Relaxed structures: PtSeS on InSe

In the stack, the two sheets are strained by up to about 3% to share a cell.

The stack (In6Pt4S4Se10), relaxed in r2SCAN+rVV10:
24
Lattice="7.0816 0 0 -3.5408 6.1328 0 0 0 25.2697" pbc="T T F"
Se 2.358 0 7.037
Se -1.178 2.043 7.033
Se 2.36 4.091 7.035
In 7.08 0 8.278
In 3.543 2.046 8.268
In -0.001 4.088 8.27
In 7.078 0.001 11.073
In 3.544 2.048 11.055
In 0 4.085 11.069
Se 2.367 0.014 12.289
Se 5.892 2.045 12.308
Se 2.364 4.077 12.3
S 0.321 2.216 15.657
S 3.848 2.213 15.651
S -1.463 5.266 15.668
S 2.076 5.292 15.662
Pt 0.311 0.17 16.915
Pt 3.848 0.17 16.915
Pt -1.46 3.23 16.915
Pt 2.083 3.24 16.912
Se 2.079 1.198 18.309
Se 5.62 1.185 18.311
Se 0.309 4.257 18.308
Se 3.855 4.259 18.309
